Relaxed structures from a DFT study of interstitial H at the Σ3 (112)[1-10] symmetric tilt grain boundary in CsCl-type IrAl

They can include metastable forms and reference structures, such as a clean host or a free molecule. Learned potentials proposed many of the starting structures, and made any amorphous part.

A periodic cell (Al80HIr80), relaxed in r2SCAN with the first 24 atoms held:
161
Lattice="8.4672 5.1851 0 -8.4672 5.1851 0 0 0 24.7844" pbc="T T T"
Ir -2.117 1.778 0
Ir 2.117 1.778 0
Al -6.35 4.373 0
Al -2.117 4.373 0
Al 2.117 4.373 0
Al 6.35 4.373 0
Ir -2.117 6.963 0
Ir 2.117 6.963 0
Al 0 0.901 1.334
Al -4.234 6.087 1.334
Al 0 6.087 1.334
Al 4.234 6.087 1.334
Ir -4.233 3.48 1.367
Ir 0 3.48 1.367
Ir 4.233 3.48 1.367
Ir 0 8.665 1.367
Al 0 0.901 23.45
Ir -4.233 3.48 23.418
Ir 0 3.48 23.418
Ir 4.233 3.48 23.418
Al -4.234 6.087 23.45
Al 0 6.087 23.45
Al 4.234 6.087 23.45
Ir 0 8.665 23.418
Al -2.118 2.606 2.492
Al 2.117 2.612 2.486
Ir -6.351 5.206 2.517
Ir -2.118 5.206 2.522
Ir 2.117 5.222 2.499
Ir 6.35 5.206 2.522
Al -2.115 7.792 2.492
Al 2.117 7.793 2.492
Al -4.236 4.34 3.746
Al -0.001 4.346 3.738
Al 4.234 4.346 3.738
Al 0.001 9.525 3.746
Ir -0.005 1.742 3.771
Ir -4.229 6.927 3.771
Ir -0.003 6.93 3.779
Ir 4.236 6.93 3.779
Ir 2.116 3.507 4.919
Al -6.35 6.064 4.934
Ir -2.123 3.473 4.977
Al -2.119 6.059 4.968
Al 2.117 6.063 4.958
Al 6.353 6.059 4.968
Ir -2.111 8.657 4.977
Ir 2.116 8.654 4.976
Ir 0.01 0.013 6.204
Al -4.234 2.604 6.204
Al -0.014 2.616 6.174
Al 4.248 2.616 6.174
Ir -4.243 5.198 6.204
Ir -0.005 5.197 6.195
Ir 4.239 5.197 6.195
Al 0 7.789 6.204
Ir 2.117 1.814 7.288
Ir -2.12 1.728 7.42
Al -6.35 4.306 7.426
Al -2.121 4.32 7.432
Al 2.117 4.347 7.409
Al 6.356 4.32 7.432
Ir -2.112 6.912 7.421
Ir 2.118 6.912 7.418
Ir -4.243 3.448 8.634
Ir 0.011 3.44 8.609
Ir 4.224 3.44 8.608
Ir 0.009 8.633 8.634
Al -0.021 0.845 8.657
H -6.349 6.013 8.668
Al -4.211 6.03 8.657
Al 0.001 6.031 8.652
Al 4.234 6.031 8.652
Al -2.11 2.569 9.908
Al 2.117 2.583 9.923
Ir -2.11 5.15 9.879
Ir 2.118 5.151 9.873
Ir 6.345 5.151 9.878
Al 2.117 7.717 9.93
Al -2.123 7.754 9.908
Ir -6.35 5.041 10.044
Ir 0.008 1.683 11.029
Ir -4.241 6.869 11.029
Ir -0.005 6.864 11.039
Ir 4.239 6.864 11.04
Al -4.208 4.246 11.101
Al 0.001 4.257 11.066
Al 4.232 4.257 11.066
Al -0.026 9.43 11.101
Ir -2.118 3.382 12.409
Ir 2.111 3.381 12.411
Al -6.349 5.959 12.444
Al -2.117 5.972 12.409
Al 2.117 5.959 12.409
Al 6.352 5.971 12.409
Ir -2.125 8.567 12.408
Ir 2.114 8.516 12.482
Al -0.001 4.254 13.739
Al 4.234 4.254 13.738
Ir 0.001 1.672 13.772
Al -4.235 4.248 13.753
Ir -4.232 6.858 13.772
Ir -0.005 6.853 13.78
Ir 4.24 6.854 13.78
Al 0.002 9.432 13.753
Al -2.115 2.555 14.901
Al 2.118 2.555 14.901
Ir -6.349 5.141 14.941
Ir -2.119 5.139 14.932
Ir 2.118 5.136 14.934
Ir 6.354 5.139 14.932
Al -2.116 7.74 14.901
Al 2.117 7.731 14.921
Al 0.001 0.83 16.152
Ir -4.232 3.424 16.189
Ir 0 3.425 16.182
Ir 4.236 3.425 16.182
Al -4.231 6.015 16.152
Al -0.001 6.012 16.152
Al 4.237 6.012 16.152
Ir 0 8.609 16.189
Ir -2.115 1.703 17.382
Ir 2.118 1.703 17.382
Al -6.35 4.298 17.375
Al -2.116 4.299 17.37
Al 2.118 4.298 17.37
Al 6.351 4.299 17.37
Ir -2.116 6.888 17.382
Ir 2.118 6.886 17.385
Al 0.001 2.575 18.597
Ir -4.233 5.168 18.6
Ir 0 5.168 18.599
Ir 4.234 5.167 18.598
Al -4.233 7.761 18.597
Al 0 7.76 18.6
Al 4.235 7.76 18.6
Ir 0.001 10.353 18.6
Ir -2.117 3.448 19.815
Ir 2.117 3.447 19.814
Al -6.35 6.037 19.826
Al -2.117 6.037 19.826
Al 2.117 6.035 19.828
Al 6.351 6.037 19.826
Ir -2.117 8.633 19.815
Ir 2.117 8.632 19.816
Ir 0 1.726 21.012
Al -4.234 4.323 21.044
Al 0 4.322 21.044
Al 4.233 4.322 21.044
Ir -4.234 6.911 21.012
Ir 0 6.911 21.013
Ir 4.234 6.911 21.013
Al 0 9.508 21.044
Al -2.116 2.596 22.295
Al 2.117 2.596 22.294
Ir -6.35 5.196 22.265
Ir -2.116 5.196 22.265
Ir 2.117 5.196 22.265
Ir 6.35 5.196 22.265
Al -2.117 7.781 22.295
Al 2.117 7.781 22.296

A slab (Al80HIr80), relaxed in r2SCAN with the first 24 atoms held:
161
Lattice="8.4672 5.1851 0 -8.4672 5.1851 0 0 0 36.31" pbc="T T F"
Al -0.002 0.932 17.431
Ir -4.236 3.514 17.407
Ir -0.002 3.514 17.407
Ir 4.231 3.514 17.407
Al -4.236 6.117 17.431
Al -0.002 6.117 17.431
Al 4.231 6.117 17.431
Ir -0.002 8.699 17.407
Ir -2.119 1.817 18.763
Ir 2.114 1.817 18.763
Al -6.353 4.407 18.77
Al -2.119 4.407 18.77
Al 2.114 4.407 18.77
Al 6.348 4.407 18.77
Ir -2.119 7.002 18.763
Ir 2.114 7.002 18.763
Al -0.002 0.924 20.101
Ir -4.236 3.503 20.126
Ir -0.002 3.503 20.126
Ir 4.231 3.503 20.126
Al -4.236 6.109 20.101
Al -0.002 6.109 20.101
Al 4.231 6.109 20.101
Ir -0.002 8.688 20.126
Al -6.35 5.965 6.5
Al -2.117 5.965 6.5
Al 2.117 5.965 6.5
Al 6.351 5.965 6.5
Ir -2.118 3.369 6.652
Ir 2.115 3.369 6.652
Ir -2.118 8.554 6.652
Ir 2.115 8.554 6.652
Al -4.236 4.298 7.505
Al -0.003 4.298 7.505
Al 4.231 4.298 7.505
Al -0.003 9.483 7.506
Ir 0 1.657 7.676
Ir -4.234 6.842 7.676
Ir 0 6.842 7.676
Ir 4.233 6.842 7.676
Al -2.12 2.574 8.923
Al 2.114 2.575 8.923
Al -2.12 7.76 8.923
Al 2.114 7.76 8.923
Ir -6.355 5.171 8.963
Ir -2.121 5.171 8.963
Ir 2.113 5.171 8.963
Ir 6.346 5.171 8.963
Al -0.004 0.876 10.071
Al -4.237 6.061 10.071
Al -0.004 6.061 10.071
Al 4.23 6.061 10.071
Ir -4.238 3.474 10.155
Ir -0.004 3.474 10.155
Ir 4.229 3.474 10.155
Ir -0.005 8.659 10.155
Al -6.354 4.333 11.349
Al -2.12 4.332 11.349
Al 2.113 4.332 11.349
Al 6.347 4.333 11.349
Ir -2.121 1.737 11.372
Ir 2.112 1.737 11.372
Ir -2.121 6.922 11.372
Ir 2.112 6.922 11.372
Ir -0.004 0.03 12.587
Al -4.237 2.619 12.553
Al -0.004 2.619 12.553
Al 4.23 2.619 12.553
Ir -4.238 5.216 12.587
Ir -0.005 5.215 12.586
Ir 4.229 5.216 12.587
Al -0.004 7.804 12.553
Ir -2.121 3.487 13.798
Ir 2.113 3.487 13.798
Al -6.354 6.077 13.803
Al -2.12 6.077 13.802
Al 2.113 6.077 13.802
Al 6.347 6.077 13.803
Ir -2.121 8.672 13.798
Ir 2.113 8.672 13.797
Ir -0.003 1.771 14.999
Al -4.237 4.363 15.018
Al -0.003 4.363 15.017
Al 4.23 4.363 15.018
Ir -4.237 6.955 14.999
Ir -0.004 6.955 14.999
Ir 4.23 6.955 14.999
Al -0.004 9.547 15.018
Ir -6.353 5.231 16.248
Ir -2.12 5.231 16.248
Ir 2.114 5.231 16.248
Ir 6.348 5.231 16.248
Al -2.12 2.633 16.272
Al 2.115 2.633 16.271
Al -2.119 7.818 16.272
Al 2.113 7.818 16.272
Al -2.119 2.625 21.271
Al 2.114 2.625 21.271
Ir -6.353 5.227 21.278
Ir -2.119 5.226 21.279
Ir 2.114 5.226 21.279
Ir 6.348 5.226 21.279
Al -2.12 7.81 21.268
Al 2.114 7.81 21.268
Ir -0.004 1.753 22.536
Al -4.236 4.348 22.513
Al -0.004 4.35 22.515
Al 4.228 4.348 22.513
Ir -4.237 6.937 22.534
Ir -0.003 6.939 22.531
Ir 4.23 6.937 22.534
Al -0.004 9.534 22.513
Ir -2.121 3.483 23.727
Ir 2.111 3.484 23.726
Al -6.353 6.067 23.75
Al -2.119 6.067 23.748
Al 2.111 6.068 23.749
Ir -2.123 8.668 23.722
Ir 2.113 8.669 23.721
Al 6.346 6.067 23.75
Ir -4.235 5.183 24.945
Ir -0.005 5.187 24.946
Ir 4.225 5.183 24.945
Ir 8.462 5.184 24.947
Al -4.236 2.595 24.967
Al -0.004 2.601 24.975
Al 4.228 2.595 24.967
Al -0.004 7.781 24.964
Ir -2.124 1.731 26.159
Ir 2.114 1.732 26.158
Al -6.351 4.318 26.226
Al -2.111 4.322 26.245
Al 2.103 4.323 26.245
Al 6.342 4.318 26.226
Ir -2.121 6.923 26.159
Ir 2.111 6.924 26.159
Ir -4.23 3.434 27.349
Ir 4.221 3.433 27.349
Ir -0.005 8.616 27.346
Al -0.004 0.83 27.4
Ir -0.004 3.408 27.369
Al -4.227 6.023 27.387
Al -0.004 6.014 27.4
Al 4.218 6.023 27.387
Ir -6.344 5.101 28.6
Ir -2.111 5.107 28.645
Ir 2.108 5.106 28.645
Ir 6.34 5.1 28.601
Al -2.106 2.564 28.817
Al 2.1 2.564 28.816
Al -2.122 7.749 28.807
Al 2.116 7.749 28.806
Ir -0.002 1.644 29.729
Ir -4.238 6.822 29.657
Ir -0.002 6.847 29.671
Ir 4.236 6.824 29.658
Al -4.232 4.232 29.809
Al 4.228 4.232 29.808
Al -0.002 9.458 29.8
Al -0.002 4.228 29.864
H -0.004 0.902 31.181

A slab (Al80HIr80), relaxed in r2SCAN with the first 24 atoms held:
161
Lattice="8.4672 5.1851 0 -8.4672 5.1851 0 0 0 36.31" pbc="T T F"
Al -0.002 0.932 17.431
Ir -4.236 3.514 17.407
Ir -0.002 3.514 17.407
Ir 4.231 3.514 17.407
Al -4.236 6.117 17.431
Al -0.002 6.117 17.431
Al 4.231 6.117 17.431
Ir -0.002 8.699 17.407
Ir -2.119 1.817 18.763
Ir 2.114 1.817 18.763
Al -6.353 4.407 18.77
Al -2.119 4.407 18.77
Al 2.114 4.407 18.77
Al 6.348 4.407 18.77
Ir -2.119 7.002 18.763
Ir 2.114 7.002 18.763
Al -0.002 0.924 20.101
Ir -4.236 3.503 20.126
Ir -0.002 3.503 20.126
Ir 4.231 3.503 20.126
Al -4.236 6.109 20.101
Al -0.002 6.109 20.101
Al 4.231 6.109 20.101
Ir -0.002 8.688 20.126
H 3.122 3.989 5.503
Al -6.348 5.973 6.498
Al -2.118 5.97 6.498
Al 2.097 5.968 6.489
Al 6.347 5.973 6.508
Ir -2.13 3.371 6.648
Ir 2.071 3.367 6.58
Ir 2.101 8.556 6.649
Ir -2.091 8.569 6.66
Al -4.243 4.283 7.505
Al -0.027 4.318 7.499
Al 4.211 4.272 7.474
Al 0.007 9.508 7.528
Ir 0.032 1.699 7.699
Ir -4.222 6.833 7.688
Ir -0.006 6.847 7.675
Ir 4.22 6.815 7.673
Al -2.122 2.572 8.919
Al 2.138 2.574 8.916
Al -2.117 7.765 8.929
Al 2.117 7.759 8.92
Ir -6.346 5.172 8.965
Ir -2.121 5.172 8.964
Ir 2.109 5.166 8.957
Ir 6.35 5.176 8.962
Al -0.003 0.876 10.075
Al -4.234 6.062 10.08
Al -0.003 6.061 10.069
Al 4.229 6.06 10.069
Ir -4.235 3.476 10.151
Ir -0.005 3.475 10.159
Ir 4.229 3.476 10.151
Ir 0 8.661 10.156
Al -2.119 4.332 11.349
Al 2.114 4.333 11.347
Al 6.349 4.334 11.348
Ir -2.121 1.738 11.371
Ir 2.112 1.739 11.372
Al -6.352 4.333 11.351
Ir -2.12 6.923 11.373
Ir 2.114 6.924 11.372
Ir -0.004 0.03 12.588
Al -4.236 2.62 12.552
Al -0.004 2.62 12.554
Al 4.23 2.621 12.552
Ir -4.238 5.216 12.589
Ir -0.003 5.216 12.584
Ir 4.23 5.216 12.585
Al -0.002 7.805 12.554
Ir -2.12 3.488 13.798
Ir 2.114 3.488 13.797
Al -6.354 6.078 13.802
Al -2.12 6.077 13.803
Al 2.114 6.077 13.802
Al 6.347 6.077 13.802
Ir -2.12 8.672 13.797
Ir 2.113 8.673 13.799
Ir -0.003 1.771 14.999
Al -4.236 4.363 15.019
Al -0.003 4.363 15.017
Al 4.231 4.363 15.018
Ir -4.237 6.956 14.999
Ir -0.003 6.955 14.998
Ir 4.23 6.956 14.999
Al -0.003 9.548 15.018
Ir -6.353 5.231 16.248
Ir -2.12 5.231 16.249
Ir 2.114 5.231 16.248
Ir 6.348 5.231 16.248
Al -2.119 2.633 16.272
Al 2.114 2.633 16.271
Al -2.119 7.818 16.272
Al 2.114 7.818 16.272
Al -2.119 2.627 21.269
Al 2.114 2.627 21.269
Ir -6.353 5.228 21.278
Ir -2.119 5.228 21.278
Ir 2.114 5.228 21.278
Ir 6.348 5.228 21.278
Al -2.12 7.812 21.269
Al 2.114 7.812 21.269
Ir -0.004 1.754 22.534
Al -4.237 4.35 22.512
Al -0.004 4.35 22.512
Al 4.23 4.35 22.512
Ir -4.237 6.939 22.534
Ir -0.003 6.939 22.534
Ir 4.23 6.939 22.534
Al -0.004 9.536 22.512
Ir -2.121 3.487 23.723
Ir 2.112 3.487 23.723
Al -6.354 6.07 23.748
Al -2.12 6.07 23.748
Al 2.113 6.07 23.748
Al 6.347 6.07 23.748
Ir -2.121 8.672 23.723
Ir 2.112 8.672 23.723
Ir -0.004 0.002 24.944
Ir -4.238 5.187 24.944
Ir -0.004 5.187 24.944
Ir 4.229 5.187 24.944
Al -4.237 2.6 24.966
Al -0.003 2.6 24.966
Al 4.23 2.6 24.966
Al -0.003 7.785 24.966
Ir -2.121 1.742 26.157
Ir 2.113 1.742 26.157
Al -6.354 4.329 26.24
Al -2.12 4.329 26.24
Al 2.113 4.329 26.24
Al 6.347 4.329 26.24
Ir -2.121 6.927 26.157
Ir 2.113 6.927 26.157
Al -0.003 0.839 27.388
Ir -4.237 3.436 27.351
Ir -0.004 3.436 27.351
Ir 4.23 3.436 27.351
Al -4.236 6.024 27.388
Al -0.003 6.024 27.388
Al 4.231 6.024 27.388
Ir -0.004 8.621 27.351
Ir -6.35 5.107 28.639
Ir -2.117 5.107 28.639
Ir 2.117 5.107 28.639
Ir 6.351 5.107 28.639
Al -2.119 2.564 28.804
Al 2.115 2.564 28.804
Al -2.119 7.749 28.804
Al 2.115 7.749 28.804
Ir -0.001 1.634 29.659
Ir -4.234 6.819 29.659
Ir -0.001 6.819 29.659
Ir 4.233 6.819 29.659
Al -4.233 4.23 29.813
Al 0.001 4.23 29.813
Al 4.234 4.23 29.813
Al 0.001 9.415 29.813

A slab (Al80HIr80), relaxed in r2SCAN with the first 24 atoms held:
161
Lattice="8.4672 5.1851 0 -8.4672 5.1851 0 0 0 36.31" pbc="T T F"
Al -0.002 0.932 17.431
Ir -4.236 3.514 17.407
Ir -0.002 3.514 17.407
Ir 4.231 3.514 17.407
Al -4.236 6.117 17.431
Al -0.002 6.117 17.431
Al 4.231 6.117 17.431
Ir -0.002 8.699 17.407
Ir -2.119 1.817 18.763
Ir 2.114 1.817 18.763
Al -6.353 4.407 18.77
Al -2.119 4.407 18.77
Al 2.114 4.407 18.77
Al 6.348 4.407 18.77
Ir -2.119 7.002 18.763
Ir 2.114 7.002 18.763
Al -0.002 0.924 20.101
Ir -4.236 3.503 20.126
Ir -0.002 3.503 20.126
Ir 4.231 3.503 20.126
Al -4.236 6.109 20.101
Al -0.002 6.109 20.101
Al 4.231 6.109 20.101
Ir -0.002 8.688 20.126
Al -6.35 5.966 6.499
Al -2.117 5.966 6.499
Al 2.117 5.966 6.499
Al 6.351 5.966 6.499
Ir -2.118 3.37 6.651
Ir 2.115 3.37 6.651
Ir -2.118 8.555 6.651
Ir 2.116 8.555 6.651
Al -4.236 4.299 7.505
Al -0.003 4.299 7.505
Al 4.231 4.299 7.505
Al -0.003 9.484 7.505
Ir 0 1.658 7.675
Ir -4.234 6.843 7.675
Ir 0 6.843 7.675
Ir 4.233 6.843 7.675
Al -2.12 2.575 8.922
Al 2.114 2.575 8.922
Al -2.12 7.76 8.922
Al 2.114 7.76 8.922
Ir -6.354 5.171 8.963
Ir -2.121 5.171 8.963
Ir 2.113 5.171 8.963
Ir 6.346 5.171 8.963
Al -0.004 0.876 10.07
Al -4.237 6.061 10.07
Al -0.004 6.061 10.07
Al 4.23 6.061 10.07
Ir -4.238 3.475 10.155
Ir -0.004 3.475 10.155
Ir 4.229 3.475 10.155
Ir -0.004 8.66 10.155
Al -6.354 4.333 11.349
Al -2.12 4.333 11.349
Al 2.113 4.333 11.349
Al 6.347 4.333 11.349
Ir -2.121 1.738 11.371
Ir 2.112 1.738 11.371
Ir -2.121 6.923 11.371
Ir 2.112 6.923 11.371
Ir -0.004 0.031 12.586
Al -4.237 2.62 12.553
Al -0.003 2.62 12.553
Al 4.23 2.62 12.553
Ir -4.238 5.216 12.587
Ir -0.004 5.216 12.587
Ir 4.229 5.216 12.587
Al -0.004 7.805 12.553
Ir -2.121 3.487 13.798
Ir 2.113 3.487 13.797
Al -6.354 6.077 13.802
Al -2.12 6.077 13.802
Al 2.113 6.077 13.802
Al 6.347 6.077 13.802
Ir -2.121 8.672 13.797
Ir 2.113 8.672 13.797
Ir -0.004 1.77 14.999
Al -4.237 4.363 15.017
Al -0.003 4.363 15.018
Al 4.23 4.363 15.017
Ir -4.237 6.956 14.999
Ir -0.003 6.956 14.999
Ir 4.23 6.956 14.999
Al -0.003 9.548 15.017
Ir -6.353 5.231 16.248
Ir -2.12 5.231 16.248
Ir 2.114 5.231 16.248
Ir 6.348 5.231 16.248
Al -2.119 2.633 16.272
Al 2.114 2.633 16.271
Al -2.119 7.818 16.272
Al 2.114 7.818 16.271
Al -2.119 2.627 21.268
Al 2.114 2.626 21.27
Ir -6.353 5.228 21.279
Ir -2.12 5.228 21.277
Ir 2.114 5.227 21.28
Ir 6.347 5.228 21.278
Al -2.119 7.812 21.269
Al 2.114 7.812 21.269
Ir -0.004 1.755 22.534
Al -4.237 4.351 22.512
Al -0.004 4.35 22.512
Al 4.231 4.351 22.512
Ir -4.237 6.94 22.535
Ir -0.004 6.939 22.534
Ir 4.23 6.94 22.533
Al -0.004 9.536 22.512
Ir -2.122 3.488 23.721
Ir 2.113 3.488 23.726
Al -6.355 6.071 23.748
Al -2.121 6.072 23.749
Al 2.114 6.071 23.748
Al 6.347 6.071 23.75
Ir -2.122 8.673 23.724
Ir 2.112 8.673 23.722
Ir -0.006 0.004 24.945
Ir -4.239 5.189 24.944
Ir -0.005 5.188 24.943
Ir 4.229 5.189 24.945
Al -4.236 2.601 24.965
Al -0.004 2.601 24.966
Al 4.229 2.601 24.968
Al -0.003 7.787 24.966
Ir -2.12 1.744 26.162
Ir 2.11 1.744 26.153
Al -6.355 4.33 26.235
Al -2.119 4.331 26.231
Al 2.112 4.331 26.241
Al 6.344 4.33 26.242
Ir -2.123 6.93 26.161
Ir 2.115 6.929 26.156
Ir -4.232 3.438 27.349
Ir -0.007 3.439 27.35
Al -0.007 0.839 27.392
Ir 4.224 3.433 27.356
Al -4.215 6.025 27.395
Al -0.002 6.031 27.383
Al 4.231 6.025 27.391
Ir -0.002 8.628 27.351
Ir -2.107 5.101 28.627
Ir 2.11 5.113 28.64
Ir 6.336 5.082 28.642
Ir -6.32 5.15 28.614
Al -2.128 2.55 28.805
Al 2.087 2.585 28.807
Al -2.141 7.723 28.833
Al 2.122 7.774 28.781
Ir -0.015 1.637 29.664
Ir -4.283 6.822 29.732
Ir 0.024 6.835 29.652
Ir 4.217 6.823 29.662
Al -4.234 4.241 29.815
Al -0.003 4.235 29.813
Al 4.213 4.234 29.824
Al -0.005 9.425 29.803
H -3.243 7.454 30.811

A slab (Al80HIr80), relaxed in r2SCAN with the first 24 atoms held:
161
Lattice="8.4672 5.1851 0 -8.4672 5.1851 0 0 0 36.31" pbc="T T F"
Al -0.002 0.932 17.431
Ir -4.236 3.514 17.407
Ir -0.002 3.514 17.407
Ir 4.231 3.514 17.407
Al -4.236 6.117 17.431
Al -0.002 6.117 17.431
Al 4.231 6.117 17.431
Ir -0.002 8.699 17.407
Ir -2.119 1.817 18.763
Ir 2.114 1.817 18.763
Al -6.353 4.407 18.77
Al -2.119 4.407 18.77
Al 2.114 4.407 18.77
Al 6.348 4.407 18.77
Ir -2.119 7.002 18.763
Ir 2.114 7.002 18.763
Al -0.002 0.924 20.101
Ir -4.236 3.503 20.126
Ir -0.002 3.503 20.126
Ir 4.231 3.503 20.126
Al -4.236 6.109 20.101
Al -0.002 6.109 20.101
Al 4.231 6.109 20.101
Ir -0.002 8.688 20.126
Al -6.35 5.966 6.5
Al -2.117 5.966 6.5
Al 2.117 5.966 6.5
Al 6.35 5.966 6.5
Ir -2.118 3.37 6.652
Ir 2.115 3.37 6.652
Ir -2.118 8.555 6.652
Ir 2.115 8.555 6.652
Al -4.236 4.299 7.505
Al -0.003 4.299 7.505
Al 4.231 4.299 7.505
Al -0.003 9.485 7.505
Ir 0 1.658 7.676
Ir -4.234 6.843 7.676
Ir 0 6.843 7.676
Ir 4.233 6.843 7.676
Al -2.12 2.575 8.923
Al 2.114 2.575 8.923
Al -2.12 7.761 8.923
Al 2.114 7.761 8.923
Ir -6.355 5.172 8.963
Ir -2.121 5.172 8.963
Ir 2.113 5.172 8.963
Ir 6.346 5.172 8.963
Al -0.004 0.877 10.071
Al -4.237 6.062 10.071
Al -0.004 6.062 10.071
Al 4.23 6.062 10.071
Ir -4.238 3.475 10.155
Ir -0.005 3.475 10.155
Ir 4.229 3.475 10.155
Ir -0.004 8.66 10.155
Al -6.354 4.333 11.349
Al -2.12 4.333 11.349
Al 2.113 4.333 11.349
Al 6.347 4.333 11.349
Ir -2.121 1.738 11.372
Ir 2.112 1.738 11.372
Ir -2.121 6.923 11.372
Ir 2.112 6.923 11.372
Ir -0.004 0.031 12.587
Al -4.237 2.62 12.553
Al -0.004 2.62 12.553
Al 4.23 2.62 12.553
Ir -4.238 5.216 12.587
Ir -0.005 5.216 12.587
Ir 4.229 5.216 12.587
Al -0.004 7.805 12.553
Ir -2.121 3.488 13.798
Ir 2.113 3.487 13.798
Al -6.354 6.077 13.802
Al -2.12 6.077 13.803
Al 2.113 6.077 13.802
Al 6.347 6.077 13.803
Ir -2.121 8.673 13.798
Ir 2.113 8.673 13.798
Ir -0.003 1.771 14.999
Al -4.237 4.363 15.018
Al -0.003 4.363 15.018
Al 4.23 4.363 15.018
Ir -4.237 6.956 14.999
Ir -0.003 6.956 14.999
Ir 4.23 6.956 14.999
Al -0.003 9.548 15.018
Ir -6.353 5.231 16.248
Ir -2.12 5.231 16.248
Ir 2.114 5.231 16.248
Ir 6.348 5.231 16.248
Al -2.119 2.633 16.272
Al 2.114 2.633 16.272
Al -2.119 7.818 16.272
Al 2.114 7.818 16.272
Al -2.119 2.627 21.268
Al 2.114 2.627 21.27
Ir -6.353 5.227 21.279
Ir -2.119 5.228 21.278
Ir 2.114 5.228 21.278
Ir 6.347 5.226 21.279
Al -2.12 7.811 21.27
Al 2.114 7.812 21.268
Ir -0.003 1.754 22.533
Al 4.229 4.35 22.512
Al -4.237 4.351 22.512
Al -0.003 4.35 22.512
Ir -4.237 6.939 22.534
Ir -0.003 6.939 22.534
Ir 4.23 6.94 22.532
Al -0.004 9.535 22.512
Ir -2.121 3.487 23.721
Ir 2.112 3.487 23.724
Al -6.354 6.071 23.75
Al -2.12 6.069 23.748
Al 2.113 6.07 23.749
Al 6.346 6.071 23.747
Ir -2.122 8.672 23.725
Ir 2.112 8.671 23.722
Ir -0.005 0.002 24.943
Ir -4.238 5.187 24.944
Ir -0.004 5.187 24.944
Ir 4.228 5.188 24.944
Al -4.239 2.6 24.965
Al -0.005 2.601 24.966
Al 4.229 2.6 24.968
Al -0.005 7.784 24.966
Ir -2.125 1.743 26.156
Ir 2.112 1.744 26.16
Al -6.357 4.33 26.232
Al -2.121 4.328 26.236
Al 2.115 4.329 26.242
Al 6.346 4.329 26.241
Ir -2.12 6.927 26.152
Ir 2.11 6.927 26.161
Ir -4.246 3.438 27.348
Ir -0.003 8.623 27.349
Al -0.007 0.845 27.382
Ir -0.006 3.442 27.351
Ir 4.233 3.432 27.355
Al -4.261 6.025 27.396
Al -0.002 6.023 27.392
Al 4.228 6.024 27.391
Ir -6.367 5.101 28.627
Ir 2.127 5.085 28.643
Ir 6.352 5.112 28.638
Ir -2.152 5.15 28.614
Al 2.133 2.54 28.836
Al -2.129 2.59 28.778
Al 2.122 7.737 28.807
Al -2.096 7.768 28.807
Ir -0.03 1.65 29.651
Ir -4.192 6.821 29.731
Ir 0.01 6.823 29.663
Ir 4.247 6.824 29.661
Al -4.238 4.24 29.815
Al 0 4.24 29.803
Al 4.25 4.234 29.821
Al -0.003 9.421 29.813
H 3.221 2.266 30.799
